Relaxed crystal structures

LaIr2As2 (P4/nmm), relaxed in PBEsol:
{"group": "P4/nmm", "origin": 2, "cell": {"a": 4.275, "c": 10.007}, "sites": [["La", "2c", 0.25, 0.25, 0.2542], ["Ir", "2a", 0.75, 0.25, 0], ["Ir", "2c", 0.25, 0.25, 0.6184], ["As", "2b", 0.75, 0.25, 0.5], ["As", "2c", 0.25, 0.25, 0.8618]]}

AcIr2Sn2 (P4/nmm), relaxed in r2SCAN:
{"group": "P4/nmm", "origin": 2, "cell": {"a": 4.547, "c": 10.968}, "sites": [["Ac", "2c", 0.25, 0.25, 0.2492], ["Ir", "2a", 0.75, 0.25, 0], ["Ir", "2c", 0.25, 0.25, 0.6321], ["Sn", "2b", 0.75, 0.25, 0.5], ["Sn", "2c", 0.25, 0.25, 0.8726]]}

AcIr2Ge2 (P4/nmm), relaxed in r2SCAN:
{"group": "P4/nmm", "origin": 2, "cell": {"a": 4.348, "c": 10.306}, "sites": [["Ac", "2c", 0.25, 0.25, 0.2556], ["Ir", "2a", 0.75, 0.25, 0], ["Ir", "2c", 0.25, 0.25, 0.6258], ["Ge", "2b", 0.75, 0.25, 0.5], ["Ge", "2c", 0.25, 0.25, 0.8726]]}

CeIr2P2 (P4/nmm), relaxed in r2SCAN:
{"group": "P4/nmm", "origin": 2, "cell": {"a": 4.164, "c": 9.533}, "sites": [["Ce", "2c", 0.25, 0.25, 0.258], ["Ir", "2a", 0.75, 0.25, 0], ["Ir", "2c", 0.25, 0.25, 0.6126], ["P", "2b", 0.75, 0.25, 0.5], ["P", "2c", 0.25, 0.25, 0.8601]]}
